Relaxed structures: F-43m GaSb(110) on Pnma SnSe(100)

3 cells of GaSb(110) on 4 of SnSe(100), with [1-10] along [010]; the film is strained by +0.6% and −4.8% in the plane and +0.8% along its normal. The learned potential PET-MAD placed the film on the substrate, for up to three pairs of terminations. DFT then relaxed up to 6 Å on each side of the interface, with the rest of the substrate held and the rest of the film rigid, and the same atoms of each slab alone.

The strained slab of F-43m GaSb(110) alone (33 Ga and 33 Sb atoms), relaxed in r2SCAN+rVV10:
66
Lattice="4.1122 0 0 0 18.4323 0 0 0 35.84" pbc="T T F"
Sb 1.041 5.823 6.731
Sb 1.04 11.968 6.731
Sb 1.04 18.112 6.73
Ga 3.097 4.484 7.545
Ga 3.096 10.63 7.545
Ga 3.097 16.774 7.544
Ga 1.044 0.904 9.103
Ga 1.045 7.048 9.103
Ga 1.044 13.193 9.103
Sb 3.101 2.512 9.246
Sb 3.101 8.657 9.246
Sb 3.1 14.801 9.246
Ga 3.1 4.027 11.411
Sb 1.044 5.625 11.356
Ga 3.1 10.172 11.411
Sb 1.044 11.769 11.356
Ga 3.1 16.316 11.411
Sb 1.044 17.913 11.356
Ga 1.044 0.939 13.565
Sb 3.099 2.529 13.565
Ga 1.044 7.083 13.565
Sb 3.099 8.673 13.565
Ga 1.044 13.227 13.565
Sb 3.099 14.817 13.565
Ga 3.1 4.011 15.743
Sb 1.043 5.601 15.743
Ga 3.1 10.155 15.743
Sb 1.043 11.745 15.743
Ga 3.1 16.299 15.743
Sb 1.043 17.889 15.743
Ga 1.044 0.939 17.922
Sb 3.099 2.529 17.921
Ga 1.044 7.083 17.922
Sb 3.099 8.673 17.921
Ga 1.044 13.227 17.922
Sb 3.099 14.817 17.921
Ga 3.1 4.011 20.1
Sb 1.043 5.601 20.1
Ga 3.1 10.155 20.1
Sb 1.043 11.745 20.1
Ga 3.1 16.299 20.1
Sb 1.043 17.889 20.1
Ga 1.044 0.939 22.278
Sb 3.099 2.529 22.278
Ga 1.044 7.083 22.278
Sb 3.099 8.673 22.278
Ga 1.044 13.227 22.278
Sb 3.099 14.817 22.278
Ga 3.101 4.022 24.436
Ga 3.101 10.166 24.436
Ga 3.101 16.31 24.436
Sb 1.044 5.621 24.479
Sb 1.044 11.765 24.479
Sb 1.044 17.91 24.479
Sb 3.099 2.515 26.594
Sb 3.099 8.659 26.594
Sb 3.099 14.804 26.594
Ga 1.045 0.903 26.742
Ga 1.045 7.047 26.742
Ga 1.045 13.191 26.742
Ga 3.094 4.485 28.288
Ga 3.094 10.629 28.288
Ga 3.094 16.773 28.288
Sb 1.037 5.819 29.106
Sb 1.037 11.963 29.106
Sb 1.037 18.107 29.106
